Relaxed structures: Ag2MoBr6

A uniaxial stress strained Ag2MoBr6 along [11-20]. Positive strain is tensile. Indices refer to the conventional cell of the ordered crystal (R-3). The atoms and the rest of the lattice relaxed, so that the only stress is the imposed one.

Ag2MoBr6 (R-3), spin-polarized, relaxed in rev-vdW-DF2 (VASP):
{"group": "R-3", "cell": {"a": 6.904, "c": 17.627}, "sites": [["Ag", "6c", 0, 0, 0.3198], ["Br", "18f", 0.0185, 0.708, 0.0846], ["Mo", "3a", 0, 0, 0]]}

Ag2MoBr6 (R-3), -0.5% uniaxial strain along [11-20], spin-polarized, relaxed in r2SCAN+rVV10 (VASP):
{"group": "P-1", "cell": {"a": 6.832, "b": 6.873, "c": 7.137, "alpha": 90.29, "beta": 118.49, "gamma": 119.8}, "sites": [["Ag", "2i", 0.3482, 0.6739, 0.024], ["Br", "2i", 0.1298, 0.226, 0.7484], ["Br", "2i", 0.1542, 0.3807, 0.2527], ["Br", "2i", 0.4794, 0.0974, 0.2527], ["Mo", "1a", 0, 0, 0]]}

Ag2MoBr6 (R-3), -0.5% uniaxial strain along [11-20], spin-polarized, relaxed in rev-vdW-DF2 (VASP):
{"group": "P-1", "cell": {"a": 6.869, "b": 6.909, "c": 7.093, "alpha": 90.29, "beta": 118.85, "gamma": 119.81}, "sites": [["Ag", "2i", 0.3594, 0.6794, 0.0412], ["Br", "2i", 0.1233, 0.2257, 0.7468], ["Br", "2i", 0.1497, 0.376, 0.2543], ["Br", "2i", 0.4805, 0.1033, 0.2539], ["Mo", "1a", 0, 0, 0]]}

Ag2MoBr6 (R-3), +0.5% uniaxial strain along [11-20], spin-polarized, relaxed in r2SCAN+rVV10 (VASP):
{"group": "P-1", "cell": {"a": 6.861, "b": 6.861, "c": 7.134, "alpha": 61.39, "beta": 61.3, "gamma": 60.39}, "sites": [["Ag", "2i", 0.325, 0.3265, 0.0238], ["Br", "2i", 0.0984, 0.3811, 0.7471], ["Br", "2i", 0.2261, 0.9039, 0.2518], ["Br", "2i", 0.3805, 0.7741, 0.7482], ["Mo", "1a", 0, 0, 0]]}

Ag2MoBr6 (R-3), +0.5% uniaxial strain along [11-20], spin-polarized, relaxed in rev-vdW-DF2 (VASP):
{"group": "P-1", "cell": {"a": 6.898, "b": 6.899, "c": 7.092, "alpha": 61.04, "beta": 60.93, "gamma": 60.38}, "sites": [["Ag", "2i", 0.3195, 0.3213, 0.0402], ["Br", "2i", 0.104, 0.3765, 0.7457], ["Br", "2i", 0.2256, 0.8983, 0.2532], ["Br", "2i", 0.376, 0.7747, 0.7465], ["Mo", "1a", 0, 0, 0]]}

Ag2MoBr6 (R-3), +1% uniaxial strain along [11-20], spin-polarized, relaxed in r2SCAN+rVV10 (VASP):
{"group": "P-1", "cell": {"a": 6.855, "b": 6.856, "c": 7.126, "alpha": 61.51, "beta": 61.33, "gamma": 60.77}, "sites": [["Ag", "2i", 0.3245, 0.3276, 0.0238], ["Br", "2i", 0.0995, 0.381, 0.7465], ["Br", "2i", 0.2258, 0.9051, 0.2515], ["Br", "2i", 0.3798, 0.7745, 0.7488], ["Mo", "1a", 0, 0, 0]]}

Ag2MoBr6 (R-3), +1% uniaxial strain along [11-20], spin-polarized, relaxed in rev-vdW-DF2 (VASP):
{"group": "P-1", "cell": {"a": 6.893, "b": 6.894, "c": 7.083, "alpha": 61.17, "beta": 60.95, "gamma": 60.76}, "sites": [["Ag", "2i", 0.3193, 0.3229, 0.0397], ["Br", "2i", 0.1048, 0.3765, 0.7452], ["Br", "2i", 0.2252, 0.8998, 0.2528], ["Br", "2i", 0.3754, 0.7753, 0.7467], ["Mo", "1a", 0, 0, 0]]}

Ag2MoBr6 (R-3), +1% uniaxial strain along [11-20], other dimensions held, spin-polarized, relaxed in r2SCAN+rVV10 (VASP):
{"group": "P-1", "cell": {"a": 6.884, "b": 6.884, "c": 7.143, "alpha": 61.35, "beta": 61.35, "gamma": 60.49}, "sites": [["Ag", "2i", 0.3257, 0.3274, 0.0213], ["Br", "2i", 0.0969, 0.3811, 0.748], ["Br", "2i", 0.2257, 0.9055, 0.2509], ["Br", "2i", 0.3797, 0.7749, 0.7498], ["Mo", "1a", 0, 0, 0]]}

Ag2MoBr6 (R-3), +1% uniaxial strain along [11-20], other dimensions held, spin-polarized, relaxed in rev-vdW-DF2 (VASP):
{"group": "P-1", "cell": {"a": 6.921, "b": 6.921, "c": 7.1, "alpha": 60.99, "beta": 60.99, "gamma": 60.49}, "sites": [["Ag", "2i", 0.3203, 0.3224, 0.0379], ["Br", "2i", 0.1025, 0.3765, 0.7466], ["Br", "2i", 0.2252, 0.8998, 0.2523], ["Br", "2i", 0.375, 0.7756, 0.7479], ["Mo", "1a", 0, 0, 0]]}
